Relaxed structures from a DFT study of gaseous Ti(MeCp)F3; name: trifluoro(methylcyclopentadienyl)titanium

They can include metastable forms and fragments. An ion may have rearranged or come apart. Learned potentials proposed many of the starting structures.

The neutral form of Ti(MeCp)F3 (6 C, 3 F, 7 H and 1 Ti atoms, singlet), relaxed in ωB97X-D3(BJ):
17
pbc="F F F"
Ti 0.298 1.197 -0.873
C 1.019 -0.308 0.759
C -0.391 -0.46 0.665
C -1.392 -0.157 1.739
C -0.674 -0.916 -0.649
C 0.554 -1.075 -1.348
C 1.6 -0.701 -0.476
H 1.557 0.089 1.62
H -1.554 -1.047 2.367
H -2.357 0.139 1.305
H -1.042 0.662 2.382
H -1.67 -1.07 -1.065
H 0.658 -1.363 -2.394
H 2.658 -0.644 -0.729
F -0.328 1.36 -2.526
F 1.839 2.078 -0.886
F -0.777 2.216 0.11

The cation of Ti(MeCp)F3 (6 C, 3 F, 7 H and 1 Ti atoms, charge +1, doublet), relaxed in ωB97X-D3(BJ):
17
pbc="F F F"
Ti 1.267 0.044 1.069
C -0.492 -1.218 -0.071
C -0.333 0.025 -0.813
C 0.102 0.157 -2.217
C -0.696 1.111 0.086
C -1.157 0.555 1.266
C -1.029 -0.914 1.166
H -0.258 -2.211 -0.458
H -0.796 0.093 -2.864
H 0.57 1.133 -2.41
H 0.77 -0.665 -2.514
H -0.642 2.172 -0.161
H -1.538 1.091 2.139
H -1.301 -1.62 1.955
F 2.301 -1.142 0.339
F 1.22 -0.177 2.783
F 2.013 1.566 0.704

The anion of Ti(MeCp)F3 (6 C, 3 F, 7 H and 1 Ti atoms, charge -1, doublet), relaxed in ωB97X-D3(BJ):
17
pbc="F F F"
Ti 0.246 1.233 -1.007
C 1.059 -0.33 0.795
C -0.341 -0.5 0.745
C -1.326 -0.17 1.831
C -0.667 -0.964 -0.559
C 0.535 -1.107 -1.305
C 1.602 -0.694 -0.471
H 1.622 0.07 1.641
H -1.939 -1.048 2.1
H -1.997 0.639 1.499
H -0.806 0.171 2.74
H -1.677 -1.144 -0.931
H 0.611 -1.415 -2.349
H 2.651 -0.619 -0.76
F -0.075 1.638 -2.83
F 1.817 2.215 -0.802
F -1.313 2.025 -0.335

The neutral form of Ti(MeCp)F2 (6 C, 2 F, 7 H and 1 Ti atoms, doublet), relaxed in ωB97X-D3(BJ):
16
pbc="F F F"
Ti 1.409 -0.234 0.778
C -0.814 -0.898 0.395
C -0.665 0.404 -0.141
C -1.368 1.646 0.327
C 0.31 0.325 -1.179
C 0.721 -1.033 -1.303
C 0.039 -1.786 -0.32
H -1.455 -1.165 1.237
H -2.352 1.74 -0.161
H -1.525 1.624 1.415
H -0.785 2.547 0.087
H 0.654 1.16 -1.791
H 1.483 -1.412 -1.984
H 0.16 -2.853 -0.129
F 1.12 0.84 2.199
F 3.069 -0.907 0.571

The cation of Ti(MeCp)F2 (6 C, 2 F, 7 H and 1 Ti atoms, charge +1, singlet), relaxed in ωB97X-D3(BJ):
16
pbc="F F F"
Ti 1.382 -0.658 0.456
C -0.862 -0.826 0.332
C -0.574 0.548 0.072
C -0.988 1.723 0.9
C 0.249 0.565 -1.083
C 0.371 -0.778 -1.595
C -0.326 -1.631 -0.731
H -1.433 -1.199 1.188
H -1.946 2.109 0.519
H -1.131 1.443 1.953
H -0.248 2.533 0.845
H 0.702 1.458 -1.523
H 0.95 -1.079 -2.471
H -0.383 -2.719 -0.804
F 1.781 0.521 1.672
F 2.457 -2.01 0.269

The anion of Ti(MeCp)F2 (6 C, 2 F, 7 H and 1 Ti atoms, charge -1, triplet), relaxed in ωB97X-D3(BJ):
16
pbc="F F F"
Ti 0.866 1.069 0.895
C 0.815 -0.654 -0.767
C -0.469 -0.672 -0.166
C -1.02 -1.769 0.706
C -1.08 0.586 -0.405
C -0.18 1.381 -1.178
C 0.995 0.612 -1.402
H 1.534 -1.475 -0.749
H -2.118 -1.83 0.621
H -0.603 -2.749 0.419
H -0.765 -1.582 1.762
H -2.074 0.884 -0.064
H -0.363 2.398 -1.532
H 1.881 0.934 -1.952
F 0.617 0.256 2.634
F 1.965 2.611 1.177
